Relaxed surfaces of TlHo2As3O12 (Fddd)

Miller indices refer to the conventional cell with roughly a = 9.9 Å, b = 29.7 Å, c = 6.3 Å. A slab's termination, or an adsorbate's site, needn't be the most stable one. Unless it was free, the lattice is the bulk crystal's, which may come from another functional.

A (130) slab (18 As, 12 Ho, 72 O and 6 Tl atoms), relaxed in r2SCAN+rVV10:
108
Lattice="6.2642 0 0 0 21.0186 0 0 0 24.9206" pbc="T T F"
O 2.751 3.497 7.688
O 1.949 7.003 7.691
O 2.734 10.505 7.698
O 1.947 14.007 7.688
O 2.75 17.512 7.691
O 1.964 21.015 7.698
O 0.414 2.236 8.817
O 0.416 4.764 8.832
O 4.318 5.771 8.844
O 4.284 12.745 8.817
O 4.282 15.273 8.832
O 0.38 16.28 8.844
As 3.131 0 8.877
O 4.321 1.229 8.856
As 1.559 3.498 8.878
As 3.121 6.999 8.865
O 4.278 8.255 8.865
O 0.42 9.249 8.889
As 1.567 10.509 8.877
O 0.378 11.738 8.856
As 3.139 14.007 8.878
As 1.577 17.508 8.865
O 0.42 18.764 8.865
O 4.279 19.759 8.889
Tl 4.618 3.504 8.969
Ho 0.067 7.005 9.036
Ho 4.627 10.499 9.024
Tl 0.08 14.013 8.969
Ho 4.631 17.514 9.036
Ho 0.071 21.008 9.024
O 2.073 0.02 10.237
O 2.108 6.979 10.248
O 2.625 10.529 10.237
O 2.59 17.489 10.248
O 2.524 3.499 10.276
O 2.174 14.008 10.276
O 5.825 0.005 11.177
O 5.118 3.49 11.19
O 5.828 7 11.195
O 5.137 10.514 11.177
O 5.845 13.999 11.19
O 5.134 17.509 11.195
As 6.245 3.497 12.45
O 3.6 8.268 12.439
O 1.048 9.209 12.444
As 4.718 14.006 12.45
O 1.098 18.777 12.439
O 3.65 19.718 12.444
O 3.65 1.291 12.477
O 1.098 2.232 12.481
Ho 3.092 3.505 12.46
O 1.066 4.785 12.461
O 3.633 5.715 12.459
Ho 1.606 6.995 12.461
As 4.718 7.003 12.471
Tl 3.077 10.505 12.46
As 6.236 10.505 12.46
O 1.048 11.801 12.477
O 3.6 12.742 12.481
Ho 1.606 14.014 12.46
O 3.633 15.294 12.461
O 1.066 16.225 12.459
Ho 3.092 17.504 12.461
As 6.245 17.513 12.471
Tl 1.621 21.014 12.46
As 4.727 21.014 12.46
O 5.134 3.5 13.726
O 5.845 7.01 13.731
O 5.137 10.496 13.743
O 5.828 14.009 13.726
O 5.118 17.52 13.731
O 5.825 21.005 13.743
O 2.174 7.001 14.644
O 2.524 17.511 14.644
O 2.59 3.521 14.673
O 2.625 10.48 14.683
O 2.108 14.03 14.673
O 2.073 20.989 14.683
Ho 0.071 0.002 15.897
Ho 4.631 3.495 15.885
Ho 4.627 10.511 15.897
Ho 0.067 14.004 15.885
O 4.279 1.251 16.032
Tl 0.08 6.996 15.951
As 3.139 7.002 16.042
As 1.567 10.5 16.044
O 0.42 11.76 16.032
As 1.559 17.512 16.042
Tl 4.618 17.506 15.951
As 3.131 21.01 16.044
O 0.42 2.245 16.056
As 1.577 3.501 16.056
O 0.38 4.729 16.077
O 4.282 5.736 16.089
O 4.284 8.264 16.104
O 0.378 9.271 16.064
O 4.278 12.755 16.056
As 3.121 14.01 16.056
O 4.318 15.238 16.077
O 0.416 16.246 16.089
O 0.414 18.774 16.104
O 4.321 19.78 16.064
O 2.75 3.497 17.23
O 1.947 7.003 17.232
O 2.734 10.504 17.223
O 1.949 14.007 17.23
O 2.751 17.512 17.232
O 1.964 21.014 17.223

A (010) slab (6 As, 4 Ho, 24 O and 2 Tl atoms), relaxed in r2SCAN+rVV10 with the first 16 atoms held:
36
Lattice="5.8621 0 0 -2.5151 5.2951 0 0 0 29.5349" pbc="T T F"
O -0.146 1.431 11.943
O 3.493 3.864 11.943
O 2.748 1.406 12.607
O 0.599 3.889 12.607
As 2.931 0 13.521
Tl -1.258 2.648 13.521
O 4.28 0.438 14.435
O -0.933 4.857 14.435
O 0.318 2.165 15.1
O 3.029 3.13 15.1
Ho 0 0 16.004
As 1.673 2.648 15.988
O 1.857 1.236 16.89
O 1.49 4.059 16.89
O 4.788 1.236 17.582
O -1.441 4.059 17.582
O 4.572 1.187 7.612
O -1.225 4.108 7.612
As -1.258 2.648 8.445
Ho 2.931 0 8.676
O 3.207 2.298 9.406
O 0.14 2.998 9.406
O 1.37 0.424 10.173
O 1.977 4.871 10.173
Ho 1.673 2.648 11.018
As 0 0 11.067
Ho 2.931 0 18.469
As -1.258 2.648 18.481
O 3.214 2.207 19.341
O 0.133 3.088 19.341
O 1.401 0.262 20.097
O 1.946 5.033 20.097
Tl 1.673 2.648 20.946
As 0 0 21.018
O 0.081 1.452 21.933
O 3.266 3.843 21.933

A (130) slab (30 As, 20 Ho, 120 O and 10 Tl atoms), relaxed in r2SCAN+rVV10 with the first 48 atoms held:
180
Lattice="6.2642 0 0 0 21.0186 0 0 0 31.9268" pbc="T T F"
O 5.789 0.001 13.747
O 5.169 3.486 13.735
O 5.83 7.009 13.723
O 5.173 10.51 13.747
O 5.793 13.995 13.735
O 5.132 17.518 13.723
O 2.661 3.51 14.689
O 2.041 6.995 14.676
O 2.698 10.496 14.701
O 2.037 14.019 14.689
O 2.657 17.504 14.676
O 2 21.006 14.701
Ho 0 -0.002 15.968
O 4.227 1.268 15.951
O 0.471 2.223 15.975
As 1.566 3.504 15.97
Ho 4.698 3.493 15.959
O 0.434 4.76 15.971
O 4.223 5.713 15.957
Tl 0 7 15.963
As 3.132 7 15.963
O 4.223 8.287 15.969
O 0.434 9.24 15.956
As 1.566 10.496 15.956
Ho 4.698 10.508 15.968
O 0.471 11.777 15.951
O 4.227 12.732 15.975
Ho 0 14.002 15.959
As 3.132 14.013 15.97
O 4.264 15.269 15.971
O 0.475 16.222 15.957
As 1.566 17.509 15.963
Tl 4.698 17.509 15.963
O 0.475 18.797 15.969
O 4.264 19.75 15.956
As 3.132 21.005 15.956
O 2.698 3.504 17.226
O 2.661 10.491 17.238
O 2 14.013 17.226
O 2.037 21 17.238
O 2.041 7.006 17.251
O 2.657 17.515 17.251
O 5.793 0.005 18.192
O 5.173 3.49 18.179
O 5.83 6.992 18.204
O 5.169 10.514 18.192
O 5.789 13.999 18.179
O 5.132 17.501 18.204
O 1.961 -0.001 7.692
O 2.753 3.497 7.688
O 1.949 6.999 7.686
O 2.738 10.509 7.692
O 1.945 14.006 7.688
O 2.749 17.509 7.686
O 0.416 2.237 8.824
O 0.42 4.765 8.836
O 4.318 5.77 8.846
O 4.282 12.746 8.824
O 4.278 15.274 8.836
O 0.38 16.28 8.846
As 3.126 -0.001 8.874
O 4.317 1.228 8.86
As 1.564 3.499 8.881
As 3.12 6.998 8.861
O 4.279 8.254 8.856
O 0.423 9.249 8.879
As 1.573 10.508 8.874
O 0.381 11.737 8.86
As 3.135 14.008 8.881
As 1.578 17.508 8.861
O 0.42 18.763 8.856
O 4.276 19.758 8.879
Tl 4.622 3.502 8.971
Ho 0.066 7.006 9.027
Ho 4.631 10.498 9.021
Tl 0.076 14.011 8.971
Ho 4.632 17.515 9.027
Ho 0.067 21.007 9.021
O 2.067 0.011 10.232
O 2.107 6.983 10.244
O 2.631 10.52 10.232
O 2.591 17.492 10.244
O 2.534 3.502 10.276
O 2.164 14.012 10.276
O 5.132 3.492 11.193
O 5.813 7.008 11.189
O 5.153 10.501 11.176
O 5.831 14.002 11.193
O 5.149 17.517 11.189
O 5.81 21.011 11.176
O 1.075 9.212 12.45
O 3.623 19.722 12.45
Tl 1.588 -0.001 12.458
O 3.623 1.286 12.464
O 1.123 2.233 12.476
Ho 3.119 3.502 12.458
As 6.261 3.493 12.454
O 1.086 4.779 12.465
O 3.616 5.722 12.473
Ho 1.585 6.994 12.453
As 4.705 7.006 12.468
O 3.58 8.266 12.467
Tl 3.11 10.508 12.458
As 6.256 10.504 12.461
O 1.075 11.796 12.464
O 3.575 12.742 12.476
Ho 1.579 14.011 12.458
As 4.701 14.002 12.454
O 3.612 15.288 12.465
O 1.082 16.232 12.473
Ho 3.114 17.503 12.453
As 6.258 17.516 12.468
O 1.118 18.776 12.467
As 4.706 21.014 12.461
As 4.701 -0.002 19.472
O 3.575 1.258 19.451
O 1.075 2.205 19.462
Tl 3.11 3.492 19.468
As 6.256 3.496 19.466
O 1.075 4.788 19.477
O 3.58 5.734 19.46
Ho 1.585 7.006 19.474
As 4.705 6.994 19.458
O 3.616 8.278 19.453
O 1.086 9.222 19.462
Ho 3.119 10.498 19.469
As 6.261 10.508 19.472
O 1.123 11.768 19.451
O 3.623 12.714 19.462
Tl 1.588 14.001 19.468
As 4.706 14.005 19.466
O 3.623 15.297 19.477
O 1.118 16.243 19.46
Ho 3.114 17.515 19.474
As 6.258 17.503 19.458
O 1.082 18.787 19.453
O 3.612 19.731 19.462
Ho 1.579 21.007 19.469
O 5.831 -0.001 20.734
O 5.813 6.992 20.738
O 5.132 10.508 20.734
O 5.149 17.502 20.738
O 5.153 3.499 20.75
O 5.81 14.008 20.75
O 2.631 3.48 21.695
O 2.107 7.017 21.683
O 2.534 10.498 21.651
O 2.067 13.989 21.695
O 2.591 17.527 21.683
O 2.164 21.007 21.651
Ho 4.631 3.502 22.906
Ho 0.066 6.994 22.9
Ho 0.067 14.011 22.906
Ho 4.632 17.504 22.9
O 0.423 4.752 23.048
As 1.564 10.501 23.046
Tl 4.622 10.498 22.955
O 4.276 15.261 23.048
Tl 0.076 21.008 22.955
As 3.135 21.011 23.046
O 4.282 1.254 23.103
O 0.381 2.263 23.066
As 1.573 3.492 23.053
O 4.279 5.746 23.071
As 3.12 7.002 23.065
O 4.318 8.23 23.081
O 0.42 9.235 23.091
O 0.416 11.763 23.103
O 4.317 12.772 23.066
As 3.126 14.001 23.053
O 0.42 16.256 23.071
As 1.578 17.511 23.065
O 0.38 18.739 23.081
O 4.278 19.745 23.091
O 2.738 3.491 24.235
O 1.949 7.001 24.241
O 2.753 10.503 24.238
O 1.961 14.001 24.235
O 2.749 17.51 24.241
O 1.945 21.013 24.238
